Relaxed surfaces of Ni3Rh2Ga4CdPb (P4/nmm)

Miller indices refer to the conventional cell with roughly a = 4.3 Å, c = 17.5 Å. A slab's termination, or an adsorbate's site, needn't be the most stable one. Unless it was free, the lattice is the bulk crystal's, which may come from another functional.

A (001) slab (2 Cd, 8 Ga, 6 Ni, 2 Pb and 4 Rh atoms), relaxed in RPBE:
22
Lattice="4.3559 0 0 0 4.3559 0 0 0 29.8813" pbc="T T F"
Pb 3.267 3.267 7.018
Cd 1.089 1.089 7.577
Ni 3.267 1.089 9.26
Ni 1.089 3.267 9.26
Ga 3.267 3.267 10.435
Ga 1.089 1.089 10.547
Rh 3.267 1.089 12.094
Rh 1.089 3.267 12.094
Ga 3.267 3.267 13.537
Ga 1.089 1.089 13.57
Ni 3.267 1.089 14.941
Ni 1.089 3.267 14.941
Ga 1.089 1.089 16.345
Ga 3.267 3.267 16.311
Rh 3.267 1.089 17.788
Rh 1.089 3.267 17.788
Ga 3.267 3.267 19.334
Ga 1.089 1.089 19.446
Ni 3.267 1.089 20.621
Ni 1.089 3.267 20.621
Cd 3.267 3.267 22.304
Pb 1.089 1.089 22.863

A (001) slab with H added as an adsorbate (4 Cd, 16 Ga, 1 H, 12 Ni, 4 Pb and 8 Rh atoms), relaxed in RPBE with the first 24 atoms held:
45
Lattice="4.3559 4.3559 0 -4.3559 4.3559 0 0 0 29.8813" pbc="T T F"
Pb -1.089 3.267 5.768
Pb 3.267 3.267 5.768
Cd 1.089 1.089 6.327
Cd 1.089 5.445 6.327
Ni -1.089 1.089 8.01
Ni -3.267 3.267 8.01
Ni 1.089 3.267 8.01
Ni -1.089 5.445 8.01
Ga -1.089 3.267 9.185
Ga 3.267 3.267 9.185
Ga 1.089 1.089 9.297
Ga 1.089 5.445 9.297
Rh -1.089 1.089 10.844
Rh -3.267 3.267 10.844
Rh 1.089 3.267 10.844
Rh -1.089 5.445 10.844
Ga 1.089 1.089 12.32
Ga -1.089 3.267 12.287
Ga 3.267 3.267 12.287
Ga 1.089 5.445 12.32
Ni -1.089 1.089 13.691
Ni -3.267 3.267 13.691
Ni 1.089 3.267 13.691
Ni -1.089 5.445 13.691
Ga -1.095 3.273 15.057
Ga 3.263 3.271 15.065
Ga -3.266 5.444 15.087
Ga 1.089 5.445 15.088
Rh -1.092 1.098 16.533
Rh 1.08 3.27 16.533
Rh -1.087 5.45 16.542
Rh 1.084 7.621 16.542
Ga -1.113 3.291 18.091
Ga 3.241 3.293 18.102
Ga -3.221 5.399 18.166
Ga 1.12 5.414 18.211
Ni -1.004 1.118 19.347
Ni 1.06 3.181 19.347
Ni -1.042 5.533 19.385
Ni 1 7.576 19.385
Cd -1.122 3.3 21
Cd 3.044 3.49 21.164
Pb 1.074 1.104 21.521
Pb 0.846 5.688 21.64
H -0.751 7.285 22.794

A (001) slab with H added as an adsorbate (4 Cd, 16 Ga, 1 H, 12 Ni, 4 Pb and 8 Rh atoms), relaxed in RPBE with the first 24 atoms held:
45
Lattice="4.3559 4.3559 0 -4.3559 4.3559 0 0 0 29.8813" pbc="T T F"
Pb -1.089 3.267 5.768
Pb 3.267 3.267 5.768
Cd 1.089 1.089 6.327
Cd 1.089 5.445 6.327
Ni -1.089 1.089 8.01
Ni -3.267 3.267 8.01
Ni 1.089 3.267 8.01
Ni -1.089 5.445 8.01
Ga -1.089 3.267 9.185
Ga 3.267 3.267 9.185
Ga 1.089 1.089 9.297
Ga 1.089 5.445 9.297
Rh -1.089 1.089 10.844
Rh -3.267 3.267 10.844
Rh 1.089 3.267 10.844
Rh -1.089 5.445 10.844
Ga 1.089 1.089 12.32
Ga -1.089 3.267 12.287
Ga 3.267 3.267 12.287
Ga 1.089 5.445 12.32
Ni -1.089 1.089 13.691
Ni -3.267 3.267 13.691
Ni 1.089 3.267 13.691
Ni -1.089 5.445 13.691
Ga -1.084 3.267 15.046
Ga 3.262 3.267 15.046
Ga 1.089 1.095 15.082
Ga 1.089 5.439 15.082
Rh -1.089 1.089 16.524
Rh -3.267 3.267 16.525
Rh -1.089 5.445 16.524
Rh 1.089 3.267 16.56
Ga -1.102 3.267 18.066
Ga -1.076 7.623 18.066
Ga -3.267 5.431 18.182
Ga 1.089 5.458 18.182
Ni -1.089 1.089 19.353
Ni -3.267 3.267 19.37
Ni 1.089 3.267 19.354
Ni -1.089 5.445 19.353
H 1.089 3.267 20.906
Cd -1.088 3.267 21.029
Cd 3.265 3.267 21.029
Pb -3.267 5.321 21.667
Pb 1.089 5.569 21.667
